Relaxed structures from a DFT study of F on O's site in amorphous In2O3

They can include metastable forms and reference structures, such as a clean host or a free molecule. Learned potentials proposed many of the starting structures, and made any amorphous part.

A periodic cell (1 F, 72 In and 107 O atoms, charge +1), relaxed in r2SCAN:
180
Lattice="13.4625 0 0 0 13.4625 0 0 0 13.4625" pbc="T T T"
In 0.702 2.745 -0.001
O 11.852 6.82 0.068
O 7.3 7.007 0.185
In 6.834 13.297 0.472
In 12.174 0.084 0.578
O 9.633 4.674 0.586
O 1.187 7.156 0.551
In 4.883 10.333 0.619
O 12.617 4.03 0.727
In 5.425 6.305 0.738
O 7.77 1.854 0.767
O 2.596 10.276 0.91
O 5.227 1.103 1.002
In 8.637 10.479 1.02
O 10.663 1.552 1.101
O 0.099 11.972 1.06
In 11.146 8.367 1.248
O 2.452 3.029 1.422
O 6.454 4.264 1.391
O 3.498 6.079 1.524
O 0.032 1.517 1.591
In 8.243 5.847 1.618
In 13.047 5.886 1.623
In 2.791 8.176 1.649
O 8.388 12.43 1.63
O 2.814 13.45 1.589
O 5.773 11.893 1.83
In 11.871 2.812 2.314
O 9.662 7.192 2.436
O 4.674 9.194 2.447
O 10.508 10.007 2.438
In 1.824 11.688 2.373
In 7.612 2.834 2.636
In 9.682 0.163 2.664
O 6.321 6.452 2.724
O 12.516 7.628 2.691
O 11.652 13.014 2.749
In 4.642 0.025 2.798
In 1.845 1.543 2.826
In 2.862 4.532 2.789
In 12.279 11.028 2.827
O 7.796 9.801 2.858
O 1.049 5.489 3.008
O 0.611 10.179 3.326
O 11.912 4.658 3.407
In 6.307 8.358 3.432
O 9.397 2.037 3.499
O 8.383 4.731 3.465
O 3.518 11.727 3.693
In 7.101 11.666 3.682
O 2.532 8.12 3.79
O 1.147 13.251 3.807
O 6.388 0.142 3.94
In 9.443 8.718 3.985
In 10.181 5.527 4.143
In 0.451 8.093 4.086
O 6.245 2.917 4.161
O 3.555 1.123 4.338
O 12.226 2.044 4.306
O 1.841 3.208 4.319
In 6.327 5.036 4.331
O 4.161 4.959 4.368
O 8.949 12.536 4.376
In 3.854 9.784 4.459
In 0.207 4.529 4.717
In 12.838 0.113 4.805
O 7.716 7.886 4.897
O 12.214 11.55 5.01
O 10.573 7.232 5.091
O 4.928 8.019 5.184
O 5.877 10.62 5.161
In 2.721 12.802 5.324
In 10.398 2.184 5.357
O 1.062 6.391 5.479
In 3.309 6.599 5.455
In 6.629 1.392 5.57
In 3.409 2.843 5.748
O 9.961 9.827 5.736
In 10.243 11.832 5.749
O 13.032 8.761 5.924
O 2.402 10.476 5.931
O 10.332 4.212 5.972
O 6.924 4.833 6.324
O 11.23 0.357 6.387
O 8.529 2.026 6.393
In 0.235 10.705 6.38
In 6.624 8.711 6.452
O 0.848 12.791 6.502
O 13.107 3.874 6.621
In 11.02 8.337 6.718
O 3.694 4.807 6.946
O 2.112 1.8 7.045
O 5.175 2.26 6.97
O 4.013 12.814 7.047
In 5.833 11.552 7.219
O 6.876 13.408 7.163
In 8.637 4.102 7.303
In 0.666 7.334 7.331
O 2.889 7.516 7.33
O 7.556 10.363 7.448
In 11.618 4.817 7.725
In 5.563 4.194 7.777
In 2.939 9.663 7.8
O 4.968 9.67 7.838
F 9.516 12.23 7.776
O 12.111 6.91 7.906
In 0.665 2.806 8.108
O 6.804 7.457 8.088
O 12.492 11.148 8.128
In 2.175 13.408 8.143
In 8.73 0.844 8.183
O 0.958 9.214 8.229
O 9.789 5.584 8.343
In 12.072 13.124 8.273
O 9.865 8.482 8.531
In 5.381 0.682 8.63
O 1.05 5.795 8.665
O 9.574 2.771 8.796
In 3.093 5.786 8.768
In 8.903 10.274 8.968
O 0.304 0.688 9.123
O 7.253 4.614 9.093
O 2.222 11.433 9.097
O 12.476 3.58 9.329
In 8.282 6.626 9.278
O 7.137 1.489 9.403
O 10.624 0.408 9.54
In 5.732 8.538 9.536
O 1.833 3.518 9.631
O 4.47 4.224 9.642
O 5.574 12.152 9.552
O 3.508 0.689 9.659
In 11.236 7.47 9.792
In 0.28 10.371 9.791
O 4.238 7.047 10.028
In 11.175 2.297 10.449
In 8.14 3.046 10.394
O 7.461 9.61 10.42
In 0.5 4.97 10.495
O 9.935 11.138 10.533
In 3.689 11.846 10.576
In 3.245 2.594 10.727
O 12.276 9.014 10.696
O 6.835 7.055 10.815
O 4.531 9.841 10.805
In 5.73 5.308 10.938
O 12.352 6.17 11.037
O 9.566 7.027 11.095
In 0.587 0.192 11.222
O 13.099 11.719 11.298
O 1.769 6.733 11.376
In 6.463 11.213 11.365
O 10.168 3.853 11.459
In 3.236 8.301 11.467
O 1.459 9.443 11.482
In 9.631 12.986 11.459
O 9.322 1.54 11.569
O 7.03 3.885 11.888
O 4.662 1.909 12.017
In 11.303 10.443 12.033
O 2.208 12.404 12
O 12.532 1.374 12.105
O 1.929 1.542 12.177
In 7.995 8.286 12.16
O 7.693 12.654 12.166
O 1.378 4.245 12.251
In 0.005 7.808 12.251
In 10.654 5.603 12.376
O 4.845 12.057 12.586
O 4.554 5.069 12.668
In 0.982 10.844 12.972
In 3.558 0.398 13.116
In 2.534 5.69 13.09
O 10.785 12.253 13.066
O 9.714 9.249 13.176
O 6.896 9.986 13.214
In 9.458 2.742 13.283
In 5.819 2.972 13.369
O 4.189 8.16 13.362
O 12.66 9.506 13.408

A periodic cell (1 F, 72 In and 107 O atoms, charge +1), relaxed in HSE06:
180
Lattice="13.4625 0 0 0 13.4625 0 0 0 13.4625" pbc="T T T"
In 0.76 2.774 0.035
O 11.864 6.816 0.063
O 7.296 7.004 0.193
O 9.615 4.703 0.544
In 6.859 13.28 0.48
In 12.177 0.104 0.569
O 1.196 7.176 0.558
In 4.886 10.335 0.628
O 7.788 1.873 0.757
O 12.673 4.037 0.781
In 5.447 6.251 0.754
O 2.592 10.296 0.922
O 5.257 1.069 0.989
In 8.622 10.447 1.039
O 0.112 11.992 1.033
O 10.688 1.592 1.134
In 11.158 8.36 1.245
O 6.43 4.252 1.375
O 2.476 3.027 1.464
O 3.511 6.09 1.515
O 0.064 1.518 1.585
In 8.276 5.873 1.621
In 13.086 5.905 1.619
In 2.807 8.192 1.635
O 8.429 12.42 1.583
O 2.836 13.457 1.594
O 5.796 11.886 1.842
In 11.94 2.807 2.333
O 9.676 7.209 2.434
O 10.518 9.985 2.437
In 1.809 11.705 2.364
O 4.689 9.198 2.451
In 7.626 2.845 2.621
In 9.685 0.143 2.661
O 6.362 6.441 2.732
O 12.535 7.623 2.691
O 11.641 12.998 2.703
In 4.65 0.01 2.793
In 1.87 1.543 2.842
In 2.881 4.548 2.795
In 12.262 11.037 2.817
O 7.788 9.797 2.869
O 1.065 5.472 3.008
O 0.586 10.205 3.31
O 8.413 4.724 3.441
In 6.302 8.343 3.434
O 9.32 1.965 3.536
O 11.932 4.631 3.457
In 7.09 11.649 3.705
O 3.502 11.723 3.686
O 2.522 8.149 3.763
O 1.147 13.264 3.8
O 6.358 0.109 3.974
In 9.439 8.702 3.987
O 6.266 2.91 4.145
In 0.452 8.139 4.082
In 10.201 5.487 4.169
O 3.549 1.11 4.344
O 12.18 1.985 4.303
O 1.866 3.225 4.343
O 4.185 5.046 4.329
In 6.333 5.015 4.325
In 3.855 9.792 4.446
O 8.954 12.486 4.351
In 0.244 4.568 4.733
In 12.857 0.101 4.829
O 7.7 7.925 4.906
O 12.214 11.561 5.005
O 10.531 7.201 5.107
O 4.921 8.05 5.179
O 5.868 10.635 5.182
In 2.728 12.787 5.316
In 10.369 2.143 5.35
In 3.308 6.629 5.421
O 1.071 6.433 5.468
In 6.622 1.389 5.564
O 9.994 9.816 5.711
In 10.245 11.819 5.736
In 3.372 2.801 5.79
O 13.035 8.77 5.93
O 2.391 10.455 5.92
O 10.321 4.159 5.984
O 6.921 4.799 6.316
O 11.237 0.336 6.394
O 8.517 1.996 6.408
In 0.231 10.712 6.379
In 6.618 8.727 6.46
O 0.874 12.783 6.474
O 13.131 3.927 6.629
In 11.026 8.321 6.705
O 3.7 4.79 6.922
O 5.161 2.249 6.958
O 3.989 12.802 7.046
O 2.071 1.803 7.079
In 5.821 11.548 7.226
O 6.845 13.405 7.167
In 8.625 4.08 7.306
In 0.669 7.324 7.337
O 2.896 7.515 7.299
O 7.539 10.362 7.483
In 11.599 4.813 7.719
In 5.55 4.174 7.762
In 2.935 9.659 7.779
O 4.957 9.67 7.845
F 9.501 12.229 7.751
O 12.116 6.895 7.905
In 0.635 2.82 8.127
O 6.837 7.492 8.101
O 12.536 11.172 8.133
In 2.159 13.402 8.145
In 8.704 0.837 8.193
O 0.974 9.192 8.246
O 9.76 5.586 8.3
In 12.041 13.119 8.294
O 9.925 8.524 8.521
In 5.369 0.662 8.629
O 1.098 5.8 8.68
In 3.13 5.827 8.722
O 9.522 2.769 8.818
In 8.895 10.255 8.987
O 0.287 0.662 9.121
O 7.227 4.592 9.082
O 2.229 11.428 9.088
O 12.433 3.571 9.299
In 8.268 6.585 9.284
O 7.116 1.457 9.411
O 10.589 0.418 9.527
In 5.741 8.542 9.538
O 3.505 0.713 9.633
O 4.437 4.246 9.621
O 5.549 12.151 9.568
O 1.757 3.468 9.696
In 11.248 7.494 9.789
In 0.297 10.369 9.792
O 4.229 7.081 10.009
In 11.16 2.295 10.45
In 8.105 3.009 10.4
O 7.455 9.607 10.442
In 0.526 5.002 10.509
O 9.924 11.149 10.535
In 3.68 11.821 10.575
In 3.228 2.579 10.72
O 12.284 9.025 10.701
O 6.836 7.033 10.812
O 4.538 9.839 10.8
In 5.707 5.304 10.925
O 12.36 6.183 11.021
O 9.57 7.023 11.068
In 0.575 0.203 11.225
O 13.121 11.716 11.29
O 1.76 6.769 11.39
In 6.449 11.208 11.378
O 10.206 3.841 11.488
In 3.24 8.318 11.468
O 1.471 9.463 11.49
In 9.611 12.991 11.468
O 9.31 1.546 11.582
O 6.984 3.865 11.854
O 4.618 1.933 12.046
In 11.309 10.461 12.029
O 2.216 12.423 11.979
O 12.504 1.353 12.083
O 7.667 12.666 12.148
O 1.913 1.545 12.194
In 7.985 8.276 12.165
O 1.368 4.294 12.29
In 0.008 7.828 12.259
In 10.662 5.618 12.354
O 4.545 5.132 12.645
O 4.83 12.032 12.594
In 0.99 10.862 12.965
O 10.81 12.281 13.029
In 3.558 0.387 13.114
In 2.547 5.734 13.084
O 9.703 9.248 13.179
O 6.894 9.985 13.221
In 9.499 2.75 13.292
In 5.852 2.931 13.367
O 4.171 8.195 13.361
O 12.652 9.513 13.399

A periodic cell (72 In and 108 O atoms), relaxed in r2SCAN:
180
Lattice="13.4625 0 0 0 13.4625 0 0 0 13.4625" pbc="T T T"
O 11.861 6.841 0.081
O 7.304 7.037 0.167
O 1.197 7.145 0.538
In 6.835 13.317 0.468
In 12.186 0.097 0.64
O 9.605 4.695 0.576
In 4.881 10.318 0.593
O 12.599 4.064 0.726
In 5.437 6.307 0.717
O 7.747 1.878 0.759
O 5.199 1.096 0.958
O 2.551 10.28 0.989
In 8.648 10.514 0.994
O 10.63 1.58 1.108
O 0.069 11.934 1.154
O 6.439 4.296 1.35
In 11.175 8.407 1.253
O 2.474 3.044 1.387
O 3.509 6.091 1.501
In 8.261 5.907 1.61
In 13.059 5.911 1.63
In 2.797 8.173 1.638
O 2.789 13.442 1.578
O 0.026 1.57 1.653
O 8.367 12.447 1.661
O 5.751 11.888 1.794
In 11.841 2.86 2.305
O 4.665 9.209 2.447
O 10.512 10.034 2.448
In 1.789 11.7 2.439
O 9.695 7.219 2.451
In 7.625 2.891 2.604
In 9.66 0.202 2.683
O 6.337 6.487 2.703
O 12.579 7.696 2.679
In 4.621 0.018 2.752
In 1.842 1.573 2.798
In 2.877 4.534 2.765
O 7.805 9.822 2.841
O 11.634 13.084 2.773
In 12.227 11.096 2.915
O 1.063 5.484 3.003
O 11.899 4.726 3.396
In 6.312 8.393 3.422
O 9.385 2.08 3.511
O 8.384 4.777 3.453
O 0.551 10.302 3.611
In 7.104 11.69 3.656
O 3.496 11.75 3.735
O 6.396 0.181 3.834
O 2.513 8.143 3.78
O 1.127 13.315 3.81
In 9.459 8.752 3.987
O 6.223 2.972 4.097
In 0.441 8.114 4.147
In 10.171 5.572 4.161
O 3.59 1.163 4.31
O 12.224 2.136 4.294
O 1.846 3.222 4.305
O 4.168 5.015 4.327
In 6.332 5.082 4.325
O 8.929 12.569 4.398
In 3.85 9.794 4.479
In 0.193 4.524 4.697
In 12.829 0.209 4.849
O 7.735 7.882 4.877
O 10.631 7.271 5.103
O 5.875 10.62 5.117
O 12.091 11.676 5.062
O 4.947 8.016 5.162
In 2.739 12.913 5.316
In 10.4 2.212 5.373
In 3.292 6.614 5.403
In 6.574 1.427 5.471
O 1.019 6.407 5.476
O 9.989 9.857 5.712
In 3.364 2.862 5.757
In 10.126 11.889 5.881
O 10.31 4.236 5.984
O 13.088 8.795 6.035
O 2.402 10.391 5.984
In 0.244 10.789 6.172
O 8.467 2.038 6.34
O 6.932 4.823 6.313
O 11.318 0.525 6.441
O 0.897 12.804 6.421
In 6.648 8.673 6.45
O 13.113 3.86 6.598
In 11.043 8.4 6.737
O 5.141 2.251 6.908
O 3.685 4.771 6.91
O 2.098 1.762 7.032
O 6.773 13.366 6.997
O 3.981 12.796 7.058
In 5.806 11.49 7.19
In 8.627 4.035 7.329
O 2.916 7.459 7.284
In 0.675 7.319 7.371
O 7.57 10.358 7.408
In 5.553 4.17 7.742
In 11.645 4.855 7.68
In 2.922 9.594 7.849
O 4.971 9.609 7.801
O 12.097 6.921 7.918
O 9.679 12.344 7.916
In 8.549 0.692 8.019
In 0.614 2.732 8.101
O 6.84 7.419 8.084
O 12.659 11.118 8.086
In 2.085 13.344 8.153
In 11.882 13.007 8.343
O 9.792 5.47 8.413
In 5.247 0.62 8.495
O 9.89 8.539 8.538
O 1.056 5.701 8.614
O 1.139 8.909 8.626
In 3.097 5.777 8.731
O 9.49 2.537 8.803
In 8.957 10.394 8.928
O 0.28 0.636 9.096
O 7.248 4.533 9.064
O 2.217 11.387 9.094
O 7.001 1.394 9.277
O 12.441 3.595 9.283
In 8.301 6.577 9.293
In 5.766 8.529 9.521
O 5.561 12.117 9.501
O 3.458 0.631 9.643
O 1.773 3.433 9.643
O 4.447 4.203 9.606
In 11.24 7.502 9.809
In 0.307 10.35 9.809
O 11.052 0.338 10.021
O 4.266 7.016 10.001
In 11.086 2.355 10.349
In 7.965 2.867 10.352
O 7.481 9.626 10.376
In 0.5 4.954 10.473
O 9.92 11.13 10.613
In 3.679 11.828 10.57
In 3.234 2.543 10.693
O 12.274 9.024 10.729
O 6.852 7.037 10.805
O 4.516 9.81 10.751
In 5.698 5.311 10.905
O 12.375 6.187 11.032
O 9.58 7.013 11.096
In 0.527 0.19 11.213
In 6.483 11.225 11.332
O 13.111 11.685 11.34
O 1.792 6.703 11.353
In 3.228 8.283 11.431
O 10.265 3.824 11.52
In 9.682 13.011 11.525
O 9.178 1.553 11.562
O 1.468 9.428 11.573
O 6.995 3.871 11.84
O 4.678 1.893 11.975
O 2.19 12.395 12.002
O 1.945 1.535 12.15
In 8.016 8.306 12.133
In 11.317 10.457 12.063
In 0.024 7.816 12.247
O 7.709 12.642 12.186
O 12.644 1.341 12.338
O 1.319 4.244 12.259
In 10.702 5.597 12.393
O 4.831 12.024 12.541
O 4.545 5.075 12.649
In 0.974 10.857 13.018
In 3.537 0.387 13.087
In 2.518 5.658 13.082
O 9.72 9.244 13.192
O 6.909 9.993 13.187
O 10.772 12.238 13.159
In 9.447 2.757 13.257
O 4.192 8.203 13.346
In 0.645 2.71 13.43
In 5.791 2.98 13.351
O 12.665 9.507 13.433

A periodic cell (72 In and 108 O atoms), relaxed in HSE06:
180
Lattice="13.4625 0 0 0 13.4625 0 0 0 13.4625" pbc="T T T"
In 0.671 2.682 0.012
O 11.889 6.816 0.083
O 7.277 7.068 0.173
O 9.515 4.752 0.429
In 6.9 13.331 0.501
O 1.205 7.176 0.55
In 4.906 10.328 0.583
In 12.227 0.058 0.699
O 7.813 1.908 0.735
In 5.438 6.277 0.715
O 5.248 1.079 0.94
O 12.696 4.035 0.882
O 2.577 10.287 0.95
In 8.655 10.483 1.014
O 0.1 11.91 1.123
O 10.69 1.588 1.209
In 11.197 8.385 1.24
O 6.416 4.289 1.325
O 2.507 3.036 1.442
O 3.511 6.1 1.488
In 8.268 5.925 1.584
In 13.107 5.915 1.641
In 2.82 8.19 1.618
O 2.829 13.447 1.57
O 0.096 1.537 1.727
O 8.42 12.431 1.652
O 5.79 11.89 1.781
In 11.968 2.81 2.399
O 9.705 7.204 2.435
O 4.693 9.213 2.431
O 10.53 9.988 2.447
In 1.792 11.701 2.4
In 7.643 2.885 2.576
In 9.691 0.17 2.717
O 6.366 6.477 2.694
O 12.563 7.653 2.699
In 4.634 13.454 2.741
In 1.894 1.553 2.842
In 2.905 4.547 2.776
O 7.803 9.811 2.841
O 11.641 13.005 2.78
O 1.107 5.511 3.024
In 12.228 11.045 2.966
O 8.413 4.755 3.397
In 6.306 8.377 3.415
O 11.94 4.673 3.498
O 0.571 10.256 3.473
O 9.293 1.994 3.573
O 3.504 11.729 3.687
In 7.12 11.677 3.668
O 6.389 0.155 3.834
O 2.533 8.167 3.753
O 1.144 13.278 3.833
In 9.444 8.713 3.97
O 6.232 2.965 4.054
In 10.189 5.518 4.15
In 0.467 8.161 4.104
O 3.576 1.104 4.344
O 12.172 2.012 4.345
O 1.877 3.237 4.33
O 4.191 5.108 4.301
In 6.33 5.059 4.288
In 3.862 9.797 4.442
O 8.951 12.519 4.41
In 0.267 4.597 4.723
In 12.864 0.14 4.912
O 7.706 7.908 4.873
O 10.514 7.206 5.138
O 5.876 10.639 5.117
O 12.133 11.623 5.116
O 4.939 8.052 5.17
In 2.725 12.797 5.312
In 6.553 1.431 5.437
In 10.361 2.149 5.386
In 3.302 6.654 5.407
O 1.064 6.473 5.474
O 9.985 9.839 5.669
In 3.311 2.789 5.798
O 2.41 10.429 5.937
In 10.151 11.856 5.896
O 10.284 4.17 5.997
O 13.026 8.792 5.951
O 6.909 4.801 6.277
O 8.427 2.012 6.353
In 0.223 10.728 6.379
O 11.309 0.492 6.479
In 6.653 8.68 6.454
O 0.899 12.756 6.457
O 13.169 3.955 6.604
In 11.017 8.385 6.698
O 5.117 2.248 6.887
O 3.648 4.772 6.895
O 6.721 13.361 6.96
O 2.029 1.769 7.075
O 3.95 12.769 7.063
In 5.81 11.477 7.17
In 8.587 4.022 7.313
In 0.655 7.337 7.35
O 2.9 7.493 7.308
O 7.56 10.351 7.437
In 11.613 4.882 7.616
In 5.51 4.177 7.695
In 2.938 9.637 7.799
O 4.971 9.614 7.798
O 12.078 6.929 7.89
O 9.637 12.349 7.909
In 8.484 0.653 7.989
In 0.574 2.761 8.128
O 6.852 7.444 8.096
O 12.579 11.182 8.169
In 2.053 13.352 8.169
O 0.987 9.163 8.288
O 9.753 5.451 8.397
In 11.84 13.058 8.395
In 5.191 0.577 8.454
O 9.933 8.602 8.516
O 1.061 5.821 8.697
In 3.088 5.793 8.714
O 9.349 2.547 8.819
In 8.956 10.407 8.949
O 7.189 4.493 9.016
O 0.269 0.64 9.139
O 2.224 11.389 9.101
O 12.371 3.619 9.192
O 6.948 1.261 9.281
In 8.26 6.523 9.295
In 5.766 8.543 9.523
O 5.532 12.1 9.511
O 3.442 0.675 9.605
O 4.411 4.209 9.576
O 1.715 3.46 9.683
In 11.232 7.547 9.784
In 0.3 10.366 9.815
O 11.012 0.426 10.038
O 4.262 7.01 9.993
In 10.954 2.454 10.237
In 7.759 2.776 10.332
O 7.467 9.647 10.395
In 0.474 4.978 10.508
O 9.892 11.196 10.624
In 3.681 11.777 10.578
In 3.23 2.546 10.668
O 12.267 9.057 10.709
O 4.48 9.772 10.72
O 6.847 7.032 10.798
In 5.623 5.347 10.887
O 12.374 6.253 10.999
O 9.576 6.984 11.053
In 0.566 0.193 11.246
In 6.517 11.28 11.335
O 13.134 11.688 11.345
O 1.786 6.723 11.39
O 9.154 1.687 11.545
In 3.237 8.268 11.458
O 1.467 9.428 11.519
In 9.682 13.094 11.541
O 10.865 3.689 11.819
O 6.927 3.906 11.776
O 4.692 1.92 11.96
O 2.217 12.406 11.993
In 7.996 8.314 12.134
In 11.311 10.502 12.052
O 1.998 1.565 12.15
In 0.017 7.829 12.25
O 7.701 12.741 12.16
O 1.232 4.284 12.322
In 10.712 5.627 12.351
O 12.771 1.23 12.493
O 4.835 11.993 12.517
O 4.507 5.129 12.628
In 0.989 10.851 12.992
In 3.575 0.398 13.073
In 2.493 5.659 13.098
O 10.777 12.283 13.131
O 9.716 9.238 13.185
O 6.935 10.03 13.177
In 9.613 2.752 13.295
In 5.837 2.962 13.333
O 4.205 8.227 13.344
O 12.651 9.503 13.397

A periodic cell (1 F, 72 In and 107 O atoms, charge -1), relaxed in r2SCAN:
180
Lattice="13.4625 0 0 0 13.4625 0 0 0 13.4625" pbc="T T T"
O 11.839 6.864 0.094
O 7.314 6.995 0.215
O 1.192 7.087 0.506
O 12.615 4.135 0.621
O 9.644 4.608 0.622
In 4.952 10.289 0.553
In 6.915 13.346 0.57
O 7.766 1.883 0.772
In 5.484 6.178 0.764
In 12.099 13.425 0.78
O 5.206 1.048 0.927
O 0.262 12.184 0.922
In 8.678 10.519 1.004
O 2.42 10.307 1.133
O 10.64 1.552 1.175
O 2.425 3.183 1.315
In 11.269 8.49 1.277
O 6.371 4.225 1.377
O 13.45 1.597 1.515
O 3.533 6.16 1.469
O 2.788 0.007 1.591
In 8.321 5.874 1.629
In 13.071 5.962 1.633
In 2.79 8.224 1.576
O 5.755 11.885 1.778
O 8.406 12.435 1.751
In 11.881 2.904 2.235
O 4.676 9.223 2.405
O 9.766 7.146 2.472
O 10.432 9.995 2.468
In 1.555 11.761 2.522
In 7.634 2.876 2.616
In 1.842 1.65 2.677
O 6.384 6.426 2.746
O 12.605 7.731 2.73
In 4.602 13.451 2.745
In 2.897 4.604 2.752
O 7.755 9.761 2.8
O 11.587 12.871 2.806
In 9.683 0.162 2.863
O 1.105 5.599 2.994
O 11.961 4.743 3.351
In 6.266 8.354 3.393
O 8.421 4.742 3.465
In 7.105 11.649 3.62
O 9.254 1.982 3.667
O 2.48 8.291 3.695
O 1.122 0.024 3.819
In 11.652 11.043 3.8
O 3.368 11.783 3.767
O 6.37 0.13 3.89
In 9.407 8.681 3.946
O 0.254 10.502 3.886
O 6.268 2.95 4.142
In 10.223 5.57 4.148
O 3.619 1.271 4.209
O 12.104 2.058 4.173
O 1.843 3.283 4.247
In 0.471 8.238 4.176
O 4.188 5.042 4.327
In 6.362 5.042 4.384
O 8.969 12.327 4.434
In 3.814 9.84 4.486
In 0.275 4.672 4.683
O 7.706 7.902 4.883
In 13.002 0.396 5.075
O 4.932 8.039 5.129
O 5.879 10.638 5.107
O 10.544 7.261 5.173
In 2.805 13.11 5.306
O 10.371 9.976 5.38
In 6.684 1.412 5.507
In 10.478 2.258 5.453
O 1.145 6.521 5.49
In 3.359 6.628 5.476
O 11.971 12.116 5.614
In 3.363 2.907 5.725
O 10.311 4.287 5.973
O 13.12 8.813 6.086
O 2.433 10.201 6.09
In 0.335 10.806 6.238
In 9.609 11.783 6.313
O 8.585 2.014 6.424
O 6.914 4.77 6.391
In 6.641 8.738 6.423
O 1.043 12.766 6.424
O 13.147 4.034 6.531
In 11.095 8.458 6.719
O 12.049 1.28 6.837
O 5.116 2.194 6.846
O 2.015 1.715 6.856
O 3.766 4.741 6.911
O 4.05 12.833 7.031
In 5.866 11.563 7.131
O 6.881 13.395 7.074
O 7.853 10.517 7.213
In 8.645 4.078 7.353
In 0.751 7.366 7.415
O 3.055 7.447 7.38
In 11.638 4.92 7.642
O 5.154 9.665 7.716
In 5.576 3.997 7.841
In 0.338 2.525 7.903
O 12.148 6.958 7.92
In 3.06 9.595 8.008
O 6.984 7.583 8.104
O 12.718 11.063 8.124
In 11.992 12.999 8.117
In 8.644 0.77 8.231
In 2.132 13.381 8.164
O 9.786 5.574 8.375
In 5.274 0.655 8.528
O 9.967 8.599 8.499
O 1.108 5.722 8.617
In 3.134 5.716 8.721
O 1.25 8.861 8.736
O 9.46 2.73 8.861
In 8.893 10.32 9.042
O 0.253 0.512 9.097
O 6.914 1.762 9.139
O 2.184 11.43 9.051
O 12.345 3.595 9.193
O 7.179 4.679 9.171
In 8.294 6.584 9.353
O 10.621 0.334 9.493
O 1.581 3.219 9.46
In 5.745 8.482 9.522
O 5.497 12.139 9.509
F 8.168 12.498 9.536
O 3.46 0.684 9.624
O 4.371 4.114 9.645
In 11.25 7.47 9.8
In 0.327 10.325 9.821
O 4.329 6.887 10.034
O 4.114 9.666 10.22
In 0.452 4.821 10.345
In 11.106 2.292 10.352
In 8.03 3.008 10.415
O 7.374 9.676 10.385
In 3.65 11.776 10.531
O 10.03 11.009 10.61
In 3.053 2.566 10.696
O 12.304 8.956 10.752
In 5.675 5.3 10.901
O 6.846 7.08 10.863
O 12.374 6.091 11.028
O 9.589 7.026 11.109
In 0.467 0.146 11.202
In 6.585 11.416 11.26
O 13.103 11.669 11.325
O 1.766 6.648 11.351
In 3.152 8.218 11.359
In 9.654 12.941 11.35
O 9.224 1.504 11.511
O 10.148 3.824 11.493
O 1.44 9.409 11.604
O 12.481 1.539 11.943
O 6.94 3.863 11.898
O 4.509 1.905 12.003
O 1.504 4.103 12.049
O 2.224 12.37 11.956
In 11.371 10.436 12.091
O 1.818 1.442 12.18
In 0.021 7.777 12.226
In 8.014 8.31 12.191
O 7.781 12.659 12.316
In 10.731 5.547 12.416
O 4.827 11.843 12.435
O 4.539 5.059 12.666
In 1.028 10.852 13.028
In 3.475 0.342 13.077
In 2.502 5.587 13.063
O 10.775 12.281 13.05
In 9.476 2.672 13.249
O 4.141 8.351 13.246
O 9.752 9.237 13.216
O 6.976 9.995 13.171
In 0.53 2.726 13.265
In 5.707 2.941 13.344
O 12.71 9.509 13.454
